Relaxed structures from a DFT study of interstitial N at the perfect 60° dislocation in Si (Fd-3m)

They can include metastable forms and reference structures, such as a clean host or a free molecule. Learned potentials proposed many of the starting structures, and made any amorphous part.

The defect in the dipole's cell (NSi576, charge +1, net moment 0.7 μB), relaxed in r2SCAN:
577
Lattice="18.2425 -18.9558 -1.0481 21.6862 18.9558 0.6063 0 0 15.3992" pbc="T T T"
Si 23.915 -0.406 -0.207
Si 26.082 0.443 -0.217
Si 17.628 -2.756 -0.065
Si 19.825 -16.201 0.026
Si 22.108 -15.404 0.033
Si 22.261 -5.927 0.049
Si 15.475 -3.588 0.007
Si 22.104 -3.56 -0.037
Si 24.315 -2.753 -0.019
Si 15.492 -15.417 0.093
Si 22.275 -13.035 0.08
Si 24.548 -12.275 0.116
Si 17.852 -12.242 0.103
Si 17.895 -9.882 0.116
Si 24.592 -9.881 0.11
Si 20.105 -9.083 0.088
Si 20.049 -6.718 0.053
Si 26.837 -6.659 0.118
Si 15.644 -5.938 0.09
Si 29.084 -3.321 0.135
Si 11.291 -3.17 0.149
Si 15.647 -13.065 0.154
Si 13.545 -9.129 0.188
Si 26.848 -9.084 0.166
Si 13.499 -6.814 0.154
Si 29.09 -5.772 0.182
Si 10.886 -0.921 0.335
Si 11.343 -9.853 0.361
Si 31.511 -2.608 0.358
Si 9.123 -6.138 0.486
Si 38.8 -0.422 0.545
Si 6.909 -6.786 0.606
Si 9.136 -3.853 0.596
Si 32.232 -0.305 0.588
Si 34.52 0.413 0.61
Si 4.982 -2.746 0.763
Si 34.961 2.757 0.76
Si 33.035 6.803 0.911
Si 5.424 -0.411 0.978
Si 7.699 0.311 1.045
Si 1.145 0.411 0.993
Si 30.816 3.901 0.962
Si 30.814 6.176 1.034
Si 8.398 2.618 1.138
Si 28.601 9.863 1.134
Si 28.714 3.041 1.236
Si 10.843 3.287 1.342
Si 10.842 5.739 1.296
Si 26.481 6.748 1.26
Si 13.086 9.055 1.31
Si 26.418 9.084 1.27
Si 24.298 13.063 1.346
Si 24.487 3.567 1.442
Si 17.681 5.912 1.423
Si 24.317 5.92 1.372
Si 13.096 6.63 1.356
Si 19.894 6.708 1.419
Si 19.836 9.073 1.394
Si 15.337 9.872 1.363
Si 22.049 9.874 1.368
Si 22.091 12.235 1.396
Si 15.373 12.274 1.356
Si 17.65 13.03 1.413
Si 24.449 15.416 1.426
Si 29.167 0.819 1.542
Si 15.628 2.727 1.489
Si 22.331 2.739 1.515
Si 17.839 3.546 1.502
Si 17.803 15.402 1.463
Si 20.098 16.193 1.483
Si 13.976 -0.451 1.672
Si 20.56 -0.413 1.703
Si 16.118 0.391 1.656
Si 22.748 0.396 1.695
Si 27.219 -0.34 1.772
Si 18.754 -3.563 1.877
Si 25.536 -3.518 1.939
Si 14.374 -2.799 1.925
Si 20.94 -2.762 1.863
Si 16.531 -16.23 1.995
Si 18.764 -15.397 1.964
Si 18.936 -13.036 2.017
Si 21.173 -12.239 2.006
Si 21.221 -9.871 2.012
Si 16.802 -9.087 2.045
Si 23.457 -9.086 2.025
Si 16.739 -6.735 2.016
Si 23.416 -6.708 1.985
Si 18.924 -5.923 1.968
Si 25.65 -5.899 2.021
Si 27.78 -2.651 2.001
Si 14.592 -12.242 2.086
Si 14.618 -9.908 2.108
Si 27.974 -9.928 2.11
Si 30.227 -6.628 2.131
Si 12.433 -6.174 2.13
Si 12.358 -3.894 2.054
Si 32.513 -5.879 2.24
Si 10.235 -9.143 2.319
Si 32.636 -3.49 2.276
Si 10.226 -6.846 2.377
Si 34.982 -2.754 2.364
Si 35.531 -0.427 2.506
Si 37.788 0.386 2.493
Si 31.284 0.723 2.457
Si 5.86 -5.964 2.553
Si 8.116 -2.947 2.555
Si 5.929 -3.637 2.659
Si 33.995 3.643 2.705
Si 10.838 -0.885 2.781
Si 31.797 2.977 2.808
Si 34.075 5.97 2.8
Si 2.186 -0.401 2.918
Si 4.471 0.404 2.949
Si 8.557 -0.665 2.967
Si 4.953 2.741 3.006
Si 29.713 6.859 2.992
Si 29.693 9.156 3.047
Si 7.299 3.463 3.066
Si 7.421 5.853 3.098
Si 27.672 3.689 3.249
Si 27.562 6.022 3.196
Si 9.71 6.594 3.198
Si 11.963 9.895 3.218
Si 25.321 9.908 3.191
Si 25.344 12.242 3.249
Si 12.152 2.626 3.322
Si 14.29 5.875 3.301
Si 21.017 5.915 3.346
Si 16.524 6.694 3.334
Si 23.205 6.72 3.296
Si 16.48 9.076 3.297
Si 23.141 9.076 3.284
Si 18.719 9.862 3.319
Si 18.763 12.232 3.335
Si 21.006 13.028 3.332
Si 19.003 2.748 3.446
Si 25.576 2.777 3.385
Si 14.402 3.494 3.379
Si 21.19 3.554 3.422
Si 21.175 15.39 3.398
Si 23.421 16.218 3.378
Si 12.691 0.309 3.502
Si 17.231 -0.419 3.619
Si 19.4 0.401 3.603
Si 23.905 -0.404 3.664
Si 26.068 0.46 3.661
Si 22.102 -3.56 3.81
Si 17.634 -2.762 3.791
Si 24.317 -2.75 3.829
Si 19.825 -16.2 3.879
Si 15.483 -15.424 3.928
Si 22.105 -15.398 3.884
Si 22.274 -13.032 3.93
Si 17.848 -12.248 3.949
Si 20.103 -9.085 3.935
Si 20.048 -6.72 3.898
Si 15.641 -5.948 3.944
Si 22.26 -5.927 3.895
Si 15.485 -3.594 3.851
Si 11.214 -2.984 3.862
Si 15.64 -13.069 3.991
Si 24.547 -12.271 3.964
Si 17.892 -9.887 3.963
Si 24.593 -9.879 3.959
Si 26.849 -9.084 4.015
Si 26.838 -6.66 3.968
Si 29.091 -5.776 4.029
Si 29.083 -3.327 3.98
Si 13.547 -9.169 4.063
Si 13.511 -6.859 4.056
Si 11.341 -9.888 4.209
Si 31.516 -2.654 4.195
Si 9.131 -6.084 4.327
Si 32.168 -0.342 4.298
Si 9.13 -3.788 4.423
Si 38.811 -0.433 4.406
Si 34.467 0.407 4.408
Si 6.916 -6.745 4.454
Si 5 -2.748 4.631
Si 34.948 2.743 4.595
Si 1.133 0.413 4.842
Si 30.812 3.814 4.784
Si 33.024 6.762 4.753
Si 5.515 -0.423 4.877
Si 30.809 6.107 4.871
Si 7.864 0.29 4.986
Si 8.429 2.624 5
Si 28.596 9.905 4.991
Si 26.431 6.851 5.083
Si 26.395 9.162 5.105
Si 28.714 2.988 5.226
Si 10.858 3.295 5.201
Si 10.849 5.743 5.15
Si 24.303 5.936 5.221
Si 13.101 6.63 5.207
Si 13.089 9.054 5.161
Si 19.835 9.077 5.248
Si 15.345 9.855 5.219
Si 22.05 9.876 5.22
Si 15.39 12.246 5.218
Si 24.303 13.054 5.202
Si 15.619 2.726 5.335
Si 24.462 3.579 5.298
Si 17.679 5.911 5.273
Si 19.894 6.708 5.271
Si 22.089 12.24 5.252
Si 17.661 13.015 5.27
Si 17.828 15.381 5.329
Si 24.457 15.413 5.291
Si 20.11 16.183 5.339
Si 22.31 2.75 5.361
Si 17.837 3.542 5.352
Si 13.848 -0.496 5.495
Si 20.545 -0.415 5.547
Si 16.018 0.379 5.49
Si 22.707 0.405 5.533
Si 27.223 -0.342 5.637
Si 18.755 -3.57 5.73
Si 20.938 -2.762 5.711
Si 16.517 -16.233 5.838
Si 18.755 -15.403 5.814
Si 23.411 -6.712 5.834
Si 18.928 -5.928 5.818
Si 12.286 -3.727 5.815
Si 25.53 -3.52 5.787
Si 14.377 -2.804 5.763
Si 27.776 -2.654 5.844
Si 18.929 -13.042 5.866
Si 14.598 -12.268 5.936
Si 21.168 -12.243 5.857
Si 21.216 -9.875 5.862
Si 16.802 -9.091 5.894
Si 23.454 -9.091 5.875
Si 16.744 -6.736 5.866
Si 12.385 -6.051 5.944
Si 25.645 -5.902 5.87
Si 14.63 -9.941 5.965
Si 27.973 -9.927 5.959
Si 30.225 -6.63 5.98
Si 32.515 -5.893 6.087
Si 32.637 -3.509 6.121
Si 10.241 -9.133 6.153
Si 10.219 -6.832 6.213
Si 34.976 -2.763 6.21
Si 31.366 0.661 6.208
Si 35.49 -0.431 6.328
Si 37.76 0.384 6.332
Si 29.074 0.888 6.28
Si 5.874 -5.951 6.413
Si 8.178 -2.943 6.429
Si 5.974 -3.623 6.524
Si 31.815 2.941 6.64
Si 34.002 3.632 6.551
Si 34.078 5.958 6.645
Si 2.136 -0.397 6.771
Si 4.414 0.414 6.771
Si 29.712 6.858 6.817
Si 8.762 -0.72 6.925
Si 4.944 2.743 6.852
Si 7.294 3.475 6.909
Si 7.417 5.86 6.943
Si 29.702 9.157 6.881
Si 27.564 3.906 7.025
Si 27.502 6.185 7.014
Si 9.708 6.597 7.046
Si 23.142 9.081 7.138
Si 11.962 9.893 7.067
Si 25.325 9.91 7.066
Si 25.356 12.246 7.112
Si 12.156 2.594 7.18
Si 25.566 2.785 7.226
Si 14.4 3.482 7.232
Si 14.289 5.865 7.153
Si 21.019 5.915 7.202
Si 16.524 6.685 7.189
Si 23.206 6.725 7.154
Si 16.481 9.066 7.155
Si 18.717 9.862 7.178
Si 18.758 12.235 7.202
Si 21 13.029 7.192
Si 23.401 16.217 7.232
Si 19.004 2.749 7.3
Si 21.191 3.554 7.281
Si 21.158 15.393 7.267
Si 17.221 -0.415 7.441
Si 12.756 0.282 7.425
Si 19.399 0.401 7.445
Si 23.815 -0.408 7.496
Si 25.955 0.43 7.473
Si 17.626 -2.757 7.635
Si 19.81 -16.206 7.736
Si 22.098 -15.408 7.738
Si 20.044 -6.724 7.75
Si 22.254 -5.93 7.744
Si 15.474 -3.591 7.706
Si 22.096 -3.564 7.657
Si 24.302 -2.746 7.671
Si 15.483 -15.43 7.783
Si 15.639 -13.078 7.848
Si 22.27 -13.039 7.781
Si 24.545 -12.278 7.816
Si 17.844 -12.249 7.799
Si 17.889 -9.889 7.813
Si 24.59 -9.884 7.809
Si 20.1 -9.087 7.785
Si 13.498 -6.821 7.85
Si 26.834 -6.663 7.815
Si 15.642 -5.943 7.788
Si 29.077 -3.325 7.822
Si 11.293 -3.167 7.847
Si 13.543 -9.139 7.881
Si 26.846 -9.088 7.865
Si 29.085 -5.777 7.876
Si 11.344 -9.868 8.05
Si 31.513 -2.662 8.025
Si 10.889 -0.918 8.033
Si 32.225 -0.366 8.074
Si 9.125 -6.132 8.186
Si 6.91 -6.776 8.308
Si 9.139 -3.848 8.295
Si 38.718 -0.412 8.301
Si 34.476 0.398 8.267
Si 34.953 2.733 8.441
Si 4.981 -2.747 8.467
Si 30.814 3.844 8.598
Si 33.033 6.783 8.588
Si 5.425 -0.412 8.684
Si 7.7 0.311 8.747
Si 1.095 0.41 8.722
Si 28.989 0.95 8.687
Si 30.823 6.132 8.699
Si 8.398 2.616 8.839
Si 28.597 9.876 8.839
Si 28.635 3.2 8.917
Si 10.844 3.285 9.041
Si 10.842 5.736 8.995
Si 26.441 6.828 8.995
Si 13.087 9.047 9.009
Si 26.397 9.142 8.988
Si 17.682 5.913 9.127
Si 24.305 5.93 9.079
Si 13.097 6.625 9.055
Si 19.896 6.708 9.124
Si 19.837 9.073 9.1
Si 15.341 9.854 9.072
Si 22.05 9.874 9.073
Si 15.379 12.248 9.077
Si 22.09 12.235 9.102
Si 17.646 13.033 9.134
Si 24.299 13.057 9.054
Si 24.45 15.411 9.133
Si 15.63 2.727 9.19
Si 22.319 2.746 9.222
Si 17.841 3.547 9.206
Si 24.474 3.575 9.154
Si 17.786 15.411 9.212
Si 20.079 16.196 9.208
Si 13.979 -0.451 9.374
Si 20.542 -0.412 9.417
Si 27.191 -0.299 9.416
Si 16.121 0.391 9.361
Si 22.72 0.403 9.416
Si 18.753 -3.565 9.577
Si 25.524 -3.509 9.625
Si 14.376 -2.799 9.625
Si 20.939 -2.761 9.562
Si 16.491 -16.233 9.706
Si 18.738 -15.403 9.667
Si 18.924 -13.04 9.716
Si 21.163 -12.243 9.705
Si 21.215 -9.874 9.71
Si 16.796 -9.094 9.742
Si 23.453 -9.09 9.723
Si 16.736 -6.739 9.714
Si 23.411 -6.709 9.68
Si 18.922 -5.926 9.667
Si 25.643 -5.898 9.714
Si 27.759 -2.63 9.674
Si 31.067 0.719 9.748
Si 14.577 -12.258 9.778
Si 14.611 -9.919 9.803
Si 27.967 -9.939 9.808
Si 30.209 -6.649 9.827
Si 12.435 -6.176 9.826
Si 12.36 -3.895 9.751
Si 32.491 -5.891 9.942
Si 10.241 -9.147 10.009
Si 32.568 -3.505 9.986
Si 10.23 -6.849 10.072
Si 34.901 -2.733 10.097
Si 37.626 0.398 10.247
Si 5.862 -5.964 10.257
Si 8.12 -2.947 10.255
Si 35.269 -0.375 10.31
Si 5.934 -3.638 10.36
Si 31.772 2.883 10.449
Si 33.965 3.603 10.381
Si 10.842 -0.888 10.479
Si 34.058 5.94 10.482
Si 2.175 -0.402 10.623
Si 8.563 -0.666 10.666
Si 4.465 0.403 10.651
Si 4.949 2.738 10.707
Si 29.733 6.844 10.667
Si 29.704 9.143 10.734
Si 7.296 3.459 10.766
Si 7.417 5.848 10.797
Si 27.662 3.759 10.936
Si 27.56 6.073 10.893
Si 9.707 6.586 10.896
Si 11.956 9.881 10.913
Si 25.319 9.916 10.925
Si 12.152 2.625 11.021
Si 14.289 5.874 11.002
Si 16.524 6.691 11.041
Si 23.204 6.72 11.008
Si 16.48 9.072 11.009
Si 23.141 9.076 10.991
Si 18.718 9.861 11.025
Si 18.763 12.231 11.046
Si 25.346 12.247 10.965
Si 21.005 13.028 11.038
Si 25.591 2.787 11.09
Si 14.402 3.493 11.08
Si 21.191 3.553 11.133
Si 21.017 5.913 11.055
Si 21.173 15.391 11.108
Si 23.42 16.215 11.084
Si 12.692 0.308 11.203
Si 19.004 2.748 11.153
Si 17.232 -0.418 11.328
Si 19.401 0.401 11.319
Si 23.939 -0.391 11.359
Si 26.115 0.47 11.362
Si 22.108 -3.554 11.508
Si 17.637 -2.761 11.492
Si 24.323 -2.742 11.526
Si 19.812 -16.201 11.576
Si 15.476 -15.389 11.637
Si 22.095 -15.402 11.581
Si 22.264 -13.038 11.628
Si 17.85 -12.236 11.648
Si 20.106 -9.079 11.633
Si 20.051 -6.715 11.597
Si 15.643 -5.946 11.644
Si 22.264 -5.922 11.594
Si 15.487 -3.593 11.551
Si 11.216 -2.988 11.56
Si 15.641 -13.043 11.693
Si 24.536 -12.283 11.662
Si 17.895 -9.877 11.662
Si 24.577 -9.896 11.657
Si 26.828 -9.112 11.713
Si 26.8 -6.703 11.662
Si 29.033 -5.845 11.718
Si 28.97 -3.438 11.658
Si 13.551 -9.167 11.76
Si 13.513 -6.858 11.754
Si 31.293 -2.73 11.841
Si 31.161 -0.374 11.761
Si 11.346 -9.887 11.901
Si 9.135 -6.09 12.024
Si 9.133 -3.793 12.121
Si 38.766 -0.423 12.097
Si 6.922 -6.757 12.151
Si 5.007 -2.748 12.33
Si 34.243 0.551 12.302
Si 34.939 2.819 12.32
Si 30.87 3.805 12.442
Si 33.04 6.764 12.441
Si 1.105 0.416 12.533
Si 30.833 6.098 12.547
Si 5.527 -0.424 12.57
Si 7.872 0.29 12.683
N 32.516 0.351 12.656
Si 8.431 2.624 12.699
Si 28.606 9.89 12.684
Si 28.811 2.887 12.754
Si 10.848 5.743 12.85
Si 26.459 6.819 12.82
Si 26.41 9.138 12.827
Si 10.858 3.295 12.9
Si 24.316 5.931 12.925
Si 13.099 6.631 12.907
Si 13.085 9.054 12.862
Si 19.836 9.071 12.95
Si 15.337 9.865 12.924
Si 22.05 9.873 12.923
Si 15.375 12.262 12.924
Si 24.305 13.056 12.912
Si 15.617 2.725 13.037
Si 24.477 3.574 13.003
Si 17.678 5.907 12.978
Si 19.893 6.704 12.975
Si 22.093 12.235 12.952
Si 17.649 13.026 12.97
Si 17.8 15.397 13.03
Si 24.466 15.412 12.992
Si 20.09 16.19 13.038
Si 29.448 0.643 13.114
Si 22.324 2.746 13.068
Si 17.835 3.539 13.056
Si 13.845 -0.499 13.197
Si 16.014 0.378 13.194
Si 22.752 0.404 13.243
Si 20.577 -0.41 13.254
Si 27.343 -0.339 13.335
Si 18.764 -3.563 13.431
Si 20.949 -2.759 13.413
Si 16.51 -16.219 13.539
Si 18.752 -15.398 13.513
Si 23.409 -6.712 13.536
Si 18.937 -5.92 13.519
Si 12.284 -3.731 13.516
Si 25.523 -3.526 13.491
Si 14.375 -2.806 13.463
Si 18.927 -13.037 13.565
Si 14.621 -12.229 13.645
Si 21.166 -12.242 13.557
Si 21.215 -9.873 13.562
Si 16.815 -9.074 13.596
Si 23.452 -9.092 13.575
Si 16.752 -6.723 13.566
Si 12.383 -6.056 13.643
Si 25.642 -5.908 13.57
Si 27.765 -2.676 13.555
Si 14.643 -9.912 13.669
Si 27.969 -9.928 13.659
Si 30.212 -6.627 13.676
Si 32.488 -5.834 13.774
Si 32.57 -3.42 13.792
Si 10.242 -9.145 13.851
Si 10.217 -6.841 13.912
Si 34.941 -2.726 13.895
Si 35.469 -0.396 14.039
Si 37.75 0.4 14.032
Si 5.879 -5.957 14.11
Si 8.181 -2.946 14.128
Si 31.605 0.857 14.117
Si 5.977 -3.628 14.221
Si 34.04 3.726 14.284
Si 2.154 -0.396 14.441
Si 31.841 3.122 14.413
Si 34.101 6.03 14.362
Si 4.426 0.415 14.455
Si 4.947 2.745 14.545
Si 29.734 6.83 14.506
Si 8.762 -0.722 14.623
Si 7.296 3.476 14.605
Si 7.416 5.861 14.642
Si 29.704 9.134 14.574
Si 27.684 3.692 14.678
Si 27.571 6.019 14.694
Si 9.707 6.597 14.746
Si 23.148 9.076 14.838
Si 11.959 9.896 14.767
Si 25.334 9.898 14.773
Si 25.363 12.238 14.815
Si 12.153 2.594 14.88
Si 25.598 2.769 14.922
Si 14.397 3.483 14.932
Si 14.285 5.867 14.853
Si 21.024 5.911 14.901
Si 16.519 6.688 14.888
Si 23.212 6.72 14.853
Si 16.477 9.069 14.853
Si 18.714 9.86 14.872
Si 18.759 12.23 14.889
Si 21 13.026 14.883
Si 21.166 15.389 14.947
Si 23.406 16.221 14.921
Si 19.007 2.747 14.999
Si 21.196 3.55 14.98
Si 17.226 -0.415 15.139
Si 12.751 0.281 15.125
Si 19.406 0.399 15.141
